Relaxed structures: R-3m Bi2Se3(0001) on P4mm BaTiO3(110)

6 cells of Bi2Se3(0001) on 4 of BaTiO3(110), with [1-210] along [001]; the film is strained by +4.4% and −2.6% in the plane and −0.7% along its normal. The learned potential PET-MAD placed the film on the substrate, for up to three pairs of terminations. DFT then relaxed up to 6 Å on each side of the interface, with the rest of the substrate held and the rest of the film rigid, and the same atoms of each slab alone.

The strained slab of R-3m Bi2Se3(0001) alone (36 Bi and 54 Se atoms), relaxed in r2SCAN+rVV10:
90
Lattice="4.0379 0 0 0 22.4926 0 0 0 40.32" pbc="T T F"
Se 3.995 0.051 7.044
Se 1.976 3.8 7.046
Se 3.994 7.549 7.043
Se 1.976 11.297 7.045
Se 3.994 15.046 7.045
Se 1.976 18.795 7.044
Bi 1.977 1.345 8.575
Bi 3.995 5.096 8.576
Bi 1.976 8.842 8.575
Bi 3.995 12.592 8.576
Bi 1.976 16.341 8.576
Bi 3.996 20.09 8.576
Se 3.994 2.668 10.497
Se 1.975 6.417 10.498
Se 3.994 10.165 10.497
Se 1.975 13.914 10.497
Se 3.994 17.663 10.498
Se 1.975 21.411 10.498
Bi 3.994 0.261 12.417
Bi 1.975 4.009 12.417
Bi 3.994 7.758 12.417
Bi 1.975 11.507 12.417
Bi 3.994 15.255 12.417
Bi 1.975 19.004 12.417
Se 1.973 1.542 13.958
Se 3.992 5.291 13.958
Se 1.973 9.039 13.958
Se 3.992 12.788 13.958
Se 1.973 16.537 13.958
Se 3.992 20.286 13.958
Se 3.997 2.681 16.701
Se 1.978 6.429 16.701
Se 3.997 10.178 16.701
Se 1.978 13.927 16.701
Se 3.997 17.676 16.701
Se 1.978 21.424 16.701
Bi 3.999 0.214 18.24
Bi 1.98 3.962 18.24
Bi 3.999 7.711 18.24
Bi 1.98 11.46 18.24
Bi 3.999 15.209 18.24
Bi 1.98 18.957 18.24
Se 1.976 1.486 20.16
Se 3.995 5.235 20.16
Se 1.976 8.984 20.16
Se 3.995 12.733 20.16
Se 1.976 16.481 20.16
Se 3.995 20.23 20.16
Bi 3.994 2.76 22.085
Bi 1.975 6.508 22.085
Bi 3.994 10.257 22.085
Bi 1.975 14.006 22.085
Bi 3.994 17.755 22.085
Bi 1.975 21.503 22.085
Se 3.992 0.292 23.627
Se 1.973 4.041 23.627
Se 3.992 7.79 23.627
Se 1.973 11.538 23.627
Se 3.992 15.287 23.627
Se 1.973 19.036 23.627
Se 1.978 1.431 26.369
Se 3.997 5.18 26.369
Se 1.978 8.928 26.369
Se 3.997 12.677 26.369
Se 1.978 16.426 26.369
Se 3.997 20.175 26.369
Bi 3.999 2.713 27.908
Bi 1.98 6.462 27.908
Bi 3.999 10.21 27.908
Bi 1.98 13.959 27.908
Bi 3.999 17.708 27.908
Bi 1.98 21.457 27.908
Se 3.999 0.293 29.805
Se 1.98 4.041 29.805
Se 3.999 7.79 29.805
Se 1.98 11.539 29.805
Se 3.999 15.288 29.805
Se 1.98 19.037 29.805
Bi 1.979 1.613 31.731
Bi 3.998 5.362 31.731
Bi 1.979 9.111 31.731
Bi 3.998 12.86 31.731
Bi 1.979 16.608 31.731
Bi 3.998 20.357 31.731
Se 3.998 2.902 33.25
Se 1.978 6.651 33.25
Se 3.998 10.399 33.25
Se 1.978 14.148 33.25
Se 3.998 17.897 33.25
Se 1.978 21.646 33.25
